Relaxed structures from a DFT study of the aqueous equilibrium [Ba(H2O)9]²⁺ + C2H6O7P2²⁻ ⇌ [Ba(C2H6O7P2)(H2O)6] + 3 H2O; ligand, in any protonation state: 1-hydroxyethane-1,1-diphosphonate

They can include metastable forms and fragments. Learned potentials proposed many of the starting structures.

A dissolved species (1 Ba, 2 C, 18 H, 13 O and 2 P atoms, singlet), relaxed in B3LYP-D4 in a continuum of water:
36
pbc="F F F"
Ba -1.076 -0.487 -0.583
O -0.323 -0.146 2.026
P 0.579 1.019 2.353
O -0.099 2.344 2.569
O 1.497 0.688 3.634
C 1.81 1.164 0.964
C 2.845 2.255 1.226
O 1.06 1.44 -0.239
P 2.586 -0.502 0.72
O 1.667 -1.331 -0.14
O 2.995 -1.003 2.076
O 3.959 -0.236 -0.092
H 2.34 3.212 1.431
H 3.492 2.379 0.346
H 3.473 2.005 2.091
O -2.244 -2.318 -2.495
O -3.226 0.38 -2.291
O 0.039 0.138 -3.085
O -0.293 -3.089 0.453
O -2.054 1.997 0.512
O -3.436 -1.42 0.63
H -1.732 -2.682 -3.235
H 0.997 0.222 -3.214
H -4.29 -1.502 0.178
H -0.313 -3.882 -0.103
H -1.458 2.271 1.246
H -4.101 0.623 -1.953
H 0.608 -2.709 0.337
H 3.83 -0.105 -1.047
H 0.754 2.362 -0.213
H -3.343 -0.503 -2.688
H -2.759 -3.069 -2.159
H -0.3 -0.191 -3.931
H 2.129 -0.033 3.383
H -2.149 2.784 -0.045
H -3.465 -2.078 1.341

A dissolved species (1 Ba, 2 C, 22 H, 15 O and 2 P atoms, singlet), relaxed in B3LYP-D4 in a continuum of water:
42
pbc="F F F"
Ba 0.467 1.228 -0.923
O -1.412 -0.357 0.222
P -1.789 -1.806 0.164
O -1.136 -2.657 -0.907
O -3.392 -1.837 -0.018
C -1.501 -2.621 1.799
C -1.924 -1.708 2.954
O -2.304 -3.815 1.771
P 0.277 -3.126 1.992
O 0.372 -4.069 3.156
O 1.138 -1.887 2.019
O 0.573 -3.98 0.653
H -2.98 -1.421 2.842
H -1.313 -0.796 2.985
H -1.807 -2.24 3.911
O 2.814 2.716 0.313
O -0.963 1.866 -3.28
O 1.077 4.051 -1.397
O 0.23 -1.057 -2.627
O 2.313 -0.691 -0.032
O -1.783 2.813 -0.185
O 2.549 1.362 -2.862
O 0.76 1.761 1.921
H 0.517 4.776 -1.077
H 0.163 2.38 2.368
H 1.076 -1.473 -2.851
H -1.73 3.758 0.026
H 2.539 3.472 -0.244
H 3.368 1.828 -2.631
H 3.17 -0.379 0.292
H -0.781 1.419 -4.121
H -2.047 -4.368 2.528
H -2.37 2.443 0.493
H -0.245 -1.723 -2.07
H 0.085 -3.586 -0.121
H 2.362 1.635 -3.774
H 3.774 2.64 0.21
H -3.759 -2.724 -0.169
H 1.905 -1.181 0.736
H 1.579 2.267 1.754
H 1.337 4.315 -2.294
H -1.208 2.771 -3.526

A dissolved species (1 Ba, 2 C, 16 H, 12 O and 2 P atoms, singlet), relaxed in B3LYP-D4 in a continuum of water:
33
pbc="F F F"
Ba 0.16 0.881 -1.522
O 2.593 -0.483 1.716
P 1.175 -0.014 1.889
O 0.778 1.211 1.098
O 0.882 0.194 3.455
C 0.002 -1.369 1.393
C 0.271 -2.665 2.155
O 0.173 -1.561 -0.03
P -1.732 -0.758 1.642
O -2.142 0.034 0.424
O -1.783 -0.106 2.993
O -2.658 -2.076 1.738
H 1.323 -2.962 2.031
H 0.072 -2.539 3.228
H -0.372 -3.47 1.772
O -1.951 2.533 -0.57
O 1.492 3.313 -1.808
O 0.775 1.002 -4.242
O -2.147 -0.641 -2.206
O 2.791 -0.122 -1.076
H -0.102 0.231 3.585
H 0.974 -2.09 -0.181
H -2.864 -2.48 0.878
H -1.758 3.27 0.028
H -2.217 1.783 0.011
H 1.823 3.791 -1.031
H 1.211 4.006 -2.426
H 1.566 1.437 -4.6
H 0.525 0.346 -4.911
H -2.425 -0.561 -1.264
H -2.884 -0.287 -2.726
H 2.894 -0.263 -0.104
H 3.556 0.413 -1.337

A dissolved species (1 Ba, 2 C, 20 H, 14 O and 2 P atoms, singlet), relaxed in B3LYP-D4 in a continuum of water:
39
pbc="F F F"
Ba 0.824 -0.703 0.491
O 0.76 1.735 -0.627
P -0.104 2.941 -0.883
O 0.31 3.588 -2.315
O -0.091 4.082 0.087
C -1.872 2.412 -1.114
C -2.091 1.712 -2.455
O -2.69 3.594 -1.1
P -2.4 1.305 0.281
O -1.791 -0.061 0.1
O -4.009 1.209 0.113
O -2.178 2.008 1.593
H -1.428 0.843 -2.556
H -3.132 1.368 -2.548
H -1.887 2.411 -3.279
O 2.951 -0.801 2.426
O 0.203 1.15 2.583
O -0.516 -2.147 2.534
O 2.315 -3.375 1.249
O 3.368 -0.838 -0.744
O 0.16 -3.394 -0.577
O 0.529 -1.259 -2.354
H 0.529 2.929 -2.995
H -2.386 4.167 -0.377
H -4.297 0.625 -0.608
H 2.785 -0.63 3.365
H 3.025 -1.772 2.354
H -0.682 1.516 2.328
H 0.079 0.774 3.467
H -1.068 -1.68 3.18
H -0.132 -2.888 3.026
H 2.151 -4.007 1.967
H 3.125 -3.695 0.821
H 3.517 -1.133 -1.655
H 4.212 -0.985 -0.29
H 0.867 -3.745 0.002
H -0.647 -3.862 -0.318
H 1.25 -1.183 -2.996
H 0.439 -2.213 -2.176

A dissolved species with 12 outer waters (1 Ba, 2 C, 42 H, 25 O and 2 P atoms, singlet), relaxed in B3LYP-D4 in a continuum of water:
72
pbc="F F F"
Ba -0.645 -0.103 0.094
O 0.344 0.491 2.618
P 1.393 1.581 2.701
O 0.871 2.983 2.814
O 2.391 1.307 3.932
C 2.48 1.374 1.205
C 3.63 2.38 1.197
O 1.666 1.508 0.025
P 3.085 -0.386 1.196
O 1.966 -1.25 0.651
O 3.612 -0.707 2.572
O 4.315 -0.418 0.179
H 3.235 3.405 1.263
H 4.207 2.285 0.266
H 4.307 2.215 2.046
O -1.736 -2.06 -1.732
O -2.769 1.348 -1.289
O -0.242 0.116 -2.692
O -0.187 -2.772 1.243
O -1.296 2.627 1.051
O -3.144 -0.778 1.327
H -1.693 -1.409 -2.454
H 0.532 -0.295 -3.132
H -3.644 -1.303 0.664
H -0.182 -3.534 0.644
H -0.764 2.823 1.851
H -3.351 1.64 -0.553
H 0.742 -2.451 1.265
H 4.024 -0.185 -0.758
H 1.389 2.449 -0.15
H -3.337 0.82 -1.871
H -2.688 -2.195 -1.522
H -0.299 1.053 -2.976
H 2.94 0.505 3.732
H -2.238 2.586 1.309
H -2.934 -1.403 2.06
O 0.495 3.818 -0.687
H -0.238 3.615 -0.066
H 0.113 3.542 -1.553
O -2.093 -2.542 3.175
H -1.389 -2.772 2.522
H -2.516 -3.38 3.418
O 2.598 -3.6 -0.692
H 1.839 -3.659 -1.307
H 2.441 -2.757 -0.212
O 1.859 -1.465 -3.568
H 1.397 -2.282 -3.255
H 2.049 -1.605 -4.507
O -3.95 1.829 1.186
H -4.837 2.061 1.495
H -3.81 0.878 1.408
O -4.331 -2.204 -0.777
H -5.007 -1.713 -1.271
H -4.732 -3.068 -0.592
O 2.252 -2.603 4.115
H 1.41 -2.147 4.34
H 2.733 -1.959 3.55
O 0.43 -3.56 -2.493
H 0.188 -4.325 -3.035
H -0.421 -3.151 -2.202
O -0.12 -1.2 4.679
H 0.047 -0.532 3.968
H -0.864 -1.727 4.322
O -0.9 2.779 -2.839
H -1.674 2.45 -2.333
H -1.256 3.29 -3.602
O 3.281 0.418 -2.105
H 2.803 -0.282 -2.604
H 2.588 0.904 -1.613
O -1.777 4.25 -5.016
H -2.586 4.76 -4.847
H -1.999 3.692 -5.778

A dissolved species with 12 outer waters (1 Ba, 2 C, 44 H, 26 O and 2 P atoms, singlet), relaxed in B3LYP-D4 in a continuum of water:
75
pbc="F F F"
Ba 0.605 -0.564 -0.263
O 0.518 2.014 -1.098
P -0.351 3.19 -1.461
O 0.147 3.81 -2.856
O -0.429 4.336 -0.486
C -2.082 2.591 -1.818
C -2.139 1.863 -3.164
O -2.963 3.718 -1.911
P -2.648 1.438 -0.483
O -1.95 0.11 -0.653
O -4.217 1.216 -0.785
O -2.539 2.115 0.861
H -1.397 1.055 -3.209
H -3.137 1.431 -3.326
H -1.934 2.574 -3.976
O 1.968 -1.048 2.233
O -0.078 1.233 1.843
O -0.789 -2.559 1.469
O 2.412 -2.895 -0.265
O 3.591 -0.401 -0.512
O -0.724 -2.79 -1.652
O 1.245 -0.395 -3.088
H 0.519 3.125 -3.489
H -3.059 4.158 -1.037
H -4.374 0.379 -1.284
H 1.385 -0.711 2.95
H 2.054 -1.996 2.418
H -0.972 1.598 1.666
H -0.064 0.91 2.765
H -0.761 -2.544 2.457
H -0.306 -3.367 1.235
H 2.404 -3.485 0.505
H 2.523 -3.482 -1.029
H 3.563 -1.343 -0.248
H 4.178 0.036 0.123
H -0.182 -3.59 -1.58
H -1.575 -3.019 -1.209
H 2.181 -0.649 -3.262
H 0.673 -0.994 -3.623
O 2.764 -0.58 5.585
H 3.153 -0.323 6.434
H 3.411 -0.309 4.887
O -3.435 4.674 0.712
H -4.392 4.681 0.863
H -3.149 3.753 0.933
O -3.824 -1.289 -2.068
H -2.972 -0.897 -1.772
H -3.907 -2.043 -1.455
O -0.614 -2.566 4.211
H -1.279 -3.025 4.744
H 0.27 -2.893 4.525
O 0.347 0.014 4.317
H 1.124 -0.069 4.913
H -0.145 -0.831 4.414
O 4.237 0.055 3.35
H 3.509 -0.349 2.819
H 5.003 -0.522 3.208
O 3.983 -0.695 -3.23
H 4.002 -0.564 -2.254
H 4.391 -1.561 -3.377
O -2.987 -3.206 -0.072
H -3.235 -4.123 0.118
H -2.349 -2.956 0.638
O 1.122 1.964 -4.485
H 1.168 1.12 -3.966
H 2.037 2.153 -4.74
O -0.698 -1.951 -4.247
H -0.466 -2.692 -4.827
H -0.82 -2.35 -3.352
O 1.893 -3.165 5.064
H 2.468 -3.522 4.371
H 2.266 -2.275 5.273
O -1.241 6.781 -1.327
H -0.955 5.879 -1.031
H -1.976 6.61 -1.934
